Relaxed surfaces of CaRh2Sn (Fm-3m)

Miller indices refer to the conventional cell with roughly a = 6.5 Å. A slab's termination, or an adsorbate's site, needn't be the most stable one. Unless it was free, the lattice is the bulk crystal's, which may come from another functional.

A (110) slab (7 Ca, 14 Rh and 7 Sn atoms), relaxed in r2SCAN:
28
Lattice="4.6222 0 0 0 6.5368 0 0 0 28.8866" pbc="T T F"
Ca 0 0 7.056
Sn 0 3.268 7.519
Rh 2.311 1.791 7.727
Rh 2.311 4.746 7.727
Sn 2.311 0 9.734
Rh 0 1.557 9.741
Rh 0 4.98 9.741
Ca 2.311 3.268 9.931
Ca 0 0 12.096
Sn 0 3.268 12.116
Rh 2.311 1.609 12.164
Rh 2.311 4.928 12.164
Sn 2.311 0 14.443
Rh 0 1.623 14.443
Ca 2.311 3.268 14.443
Rh 0 4.914 14.443
Rh 2.311 1.609 16.722
Rh 2.311 4.928 16.722
Ca 0 0 16.79
Sn 0 3.268 16.77
Ca 2.311 3.268 18.956
Rh 0 1.557 19.146
Rh 0 4.98 19.146
Sn 2.311 0 19.153
Rh 2.311 1.791 21.16
Rh 2.311 4.746 21.16
Sn 0 3.268 21.367
Ca 0 0 21.83

A (331) slab (14 Ca, 28 Rh and 14 Sn atoms), relaxed in r2SCAN with the first 22 atoms held:
56
Lattice="9.2444 0 0 2.3111 10.0739 0 0 0 25.5175" pbc="T T F"
Rh 2.311 5.832 10.884
Rh 6.933 5.832 10.884
Sn 4.622 4.242 11.259
Sn 9.244 4.242 11.259
Rh 2.311 2.651 11.634
Rh 6.933 2.651 11.634
Ca 4.622 1.06 12.009
Ca 9.244 1.06 12.009
Rh 4.622 9.544 12.384
Rh 9.244 9.544 12.384
Sn 2.311 7.953 12.759
Sn 6.933 7.953 12.759
Rh 4.622 6.362 13.134
Rh 9.244 6.362 13.134
Ca 2.311 4.772 13.509
Ca 6.933 4.772 13.509
Rh 4.622 3.181 13.883
Rh 9.244 3.181 13.883
Sn 2.311 1.591 14.258
Sn 6.933 1.591 14.258
Rh 0 0 14.633
Rh 4.622 0 14.633
Ca 2.312 10.054 7.404
Rh 4.567 8.404 8.195
Rh 9.299 8.406 8.199
Sn 2.31 6.92 8.293
Sn 6.934 6.991 8.316
Ca 2.313 3.666 8.643
Ca 6.932 3.69 8.654
Rh 4.617 5.485 8.87
Rh 9.249 5.482 8.865
Rh 9.245 2.051 9.527
Rh 4.622 2.09 9.602
Sn 2.339 0.547 9.705
Sn 6.905 0.552 9.705
Rh 6.934 9.132 10.031
Rh 2.311 9.091 10.096
Ca 4.63 7.47 10.62
Ca 9.237 7.468 10.621
Ca 4.614 8.436 14.897
Ca 9.252 8.438 14.896
Rh 6.934 6.815 15.422
Rh 2.31 6.774 15.487
Sn 4.594 5.286 15.812
Sn 9.272 5.28 15.812
Rh 2.311 3.743 15.915
Rh 6.933 3.782 15.99
Rh 2.317 0.347 16.648
Rh 6.929 0.35 16.652
Ca 9.245 2.143 16.863
Ca 4.621 2.166 16.874
Sn 2.311 8.915 17.202
Sn 6.935 8.987 17.224
Rh 4.678 7.502 17.323
Rh 9.19 7.5 17.319
Ca 6.932 5.852 18.114

A (210) slab (14 Ca, 28 Rh and 14 Sn atoms), relaxed in r2SCAN:
56
Lattice="6.5368 0 0 0 14.6167 0 0 0 25.2517" pbc="T T F"
Ca 0 14.065 7.726
Rh 1.412 1.794 7.846
Rh 5.125 1.794 7.846
Ca 3.268 7.154 8.044
Sn 3.268 14.567 8.264
Sn 0 7.135 8.363
Ca 0 10.308 9.128
Rh 1.518 5.201 9.216
Rh 5.019 5.201 9.216
Rh 1.834 12.5 9.2
Rh 4.703 12.5 9.2
Ca 3.268 3.004 9.43
Sn 0 2.952 9.743
Sn 3.268 10.257 9.67
Rh 1.647 8.099 10.326
Rh 4.89 8.099 10.326
Rh 1.591 0.702 10.396
Rh 4.946 0.702 10.396
Sn 3.268 5.909 11.146
Sn 0 13.179 11.095
Ca 3.268 13.17 11.334
Ca 0 5.9 11.351
Rh 1.542 10.858 11.707
Rh 4.995 10.858 11.707
Rh 1.649 3.616 11.841
Rh 4.887 3.616 11.841
Ca 0 1.462 12.626
Sn 3.268 1.462 12.626
Sn 0 8.77 12.626
Ca 3.268 8.77 12.626
Rh 1.649 13.924 13.41
Rh 4.887 13.924 13.41
Rh 1.542 6.682 13.545
Rh 4.995 6.682 13.545
Ca 3.268 4.37 13.918
Ca 0 11.64 13.901
Sn 3.268 11.631 14.105
Sn 0 4.361 14.157
Rh 1.591 2.221 14.856
Rh 4.946 2.221 14.856
Rh 1.647 9.441 14.925
Rh 4.89 9.441 14.925
Sn 0 14.588 15.509
Sn 3.268 7.283 15.582
Ca 3.268 14.536 15.822
Rh 1.518 12.339 16.036
Rh 5.019 12.339 16.036
Rh 1.834 5.04 16.051
Rh 4.703 5.04 16.051
Ca 0 7.232 16.124
Sn 0 10.406 16.888
Sn 3.268 2.974 16.988
Ca 3.268 10.386 17.208
Rh 1.412 1.13 17.406
Rh 5.125 1.13 17.406
Ca 0 3.475 17.526

A (110) slab (4 Ca, 8 Rh and 4 Sn atoms), relaxed in r2SCAN:
16
Lattice="4.6222 0 0 0 6.5368 0 0 0 21.9533" pbc="T T F"
Ca 0 0 7.033
Sn 0 3.268 7.483
Rh 2.311 1.813 7.714
Rh 2.311 4.724 7.714
Sn 2.311 0 9.708
Rh 0 1.553 9.652
Rh 0 4.984 9.652
Ca 2.311 3.268 9.99
Ca 0 0 11.963
Sn 0 3.268 12.246
Rh 2.311 1.715 12.301
Rh 2.311 4.822 12.301
Rh 0 1.455 14.24
Rh 0 5.082 14.24
Sn 2.311 0 14.47
Ca 2.311 3.268 14.921

A (110) slab with C added as an adsorbate (1 C, 8 Ca, 16 Rh and 8 Sn atoms), relaxed in r2SCAN with the first 16 atoms held:
33
Lattice="4.6222 6.5368 0 -4.6222 6.5368 0 0 0 21.9533" pbc="T T F"
Ca 0 0 5.783
Ca 0 6.537 5.783
Sn 0 3.268 6.233
Sn 0 9.805 6.233
Rh -2.311 4.724 6.464
Rh 2.311 4.724 6.464
Rh -2.311 8.35 6.464
Rh 2.311 8.35 6.464
Rh 0 1.553 8.402
Rh 0 4.984 8.402
Rh 0 8.09 8.402
Rh 0 11.52 8.402
Sn -2.311 6.537 8.458
Sn 2.311 6.537 8.458
Ca -2.311 3.268 8.74
Ca 2.311 3.268 8.74
Ca 0 6.541 10.716
Ca 0.001 13.069 10.716
Sn 0 3.268 10.818
Rh -2.282 4.797 11.132
Rh 2.283 4.799 11.131
Rh -2.34 8.276 11.133
Rh 2.34 8.275 11.131
Sn 0 9.805 11.097
Rh 0 7.822 13.024
Rh 0 11.789 13.024
Rh 0 1.77 13.158
Rh 0 4.767 13.158
Sn -2.311 6.537 13.246
Sn 2.311 6.537 13.246
Ca -1.993 9.805 13.829
Ca 1.994 9.805 13.829
C 0 3.269 14.171

A (110) slab (8 Ca, 16 Rh and 8 Sn atoms), relaxed in r2SCAN with the first 16 atoms held:
32
Lattice="4.6222 6.5368 0 -4.6222 6.5368 0 0 0 21.9533" pbc="T T F"
Ca 0 0 5.783
Ca 0 6.537 5.783
Sn 0 3.268 6.233
Sn 0 9.805 6.233
Rh -2.311 4.724 6.464
Rh 2.311 4.724 6.464
Rh -2.311 8.35 6.464
Rh 2.311 8.35 6.464
Rh 0 1.553 8.402
Rh 0 4.984 8.402
Rh 0 8.09 8.402
Rh 0 11.52 8.402
Sn -2.311 6.537 8.458
Sn 2.311 6.537 8.458
Ca -2.311 3.268 8.74
Ca 2.311 3.268 8.74
Ca 0.001 0 10.715
Ca 0 6.537 10.715
Sn 0 3.268 10.996
Sn 0 9.805 10.992
Rh -2.31 4.82 11.051
Rh 2.311 4.821 11.05
Rh -2.311 8.254 11.051
Rh 2.312 8.253 11.05
Rh 0 1.462 12.99
Rh 0 5.076 12.99
Rh 0 7.991 12.988
Rh 0 11.62 12.987
Sn -2.311 6.537 13.214
Sn 2.311 6.537 13.213
Ca -2.312 3.269 13.672
Ca 2.312 3.269 13.672

A (110) slab with CH3 added as an adsorbate (1 C, 8 Ca, 3 H, 16 Rh and 8 Sn atoms), relaxed in r2SCAN with the first 16 atoms held:
36
Lattice="4.6222 6.5368 0 -4.6222 6.5368 0 0 0 21.9533" pbc="T T F"
Ca 0 0 5.783
Ca 0 6.537 5.783
Sn 0 3.268 6.233
Sn 0 9.805 6.233
Rh -2.311 4.724 6.464
Rh 2.311 4.724 6.464
Rh -2.311 8.35 6.464
Rh 2.311 8.35 6.464
Rh 0 1.553 8.402
Rh 0 4.984 8.402
Rh 0 8.09 8.402
Rh 0 11.52 8.402
Sn -2.311 6.537 8.458
Sn 2.311 6.537 8.458
Ca -2.311 3.268 8.74
Ca 2.311 3.268 8.74
Ca 0 6.524 10.729
Ca 0.008 13.048 10.709
Sn -0.003 3.255 11.003
Rh 2.31 4.802 11.04
Rh -2.28 8.22 11.046
Rh 2.302 8.236 11.031
Sn -0.003 9.776 11.022
Rh -2.319 4.788 11.082
Rh -0.023 1.42 12.968
Rh -0.015 5.108 12.991
Rh -0.016 11.589 12.998
Sn -2.335 6.543 13.211
Sn 2.303 6.533 13.156
Rh -0.048 8.101 13.195
Ca 2.241 3.269 13.68
Ca 2.316 9.789 13.736
C 0.452 8.554 15.236
H 0.245 9.604 15.498
H 1.474 8.328 15.587
H -0.182 7.933 15.87
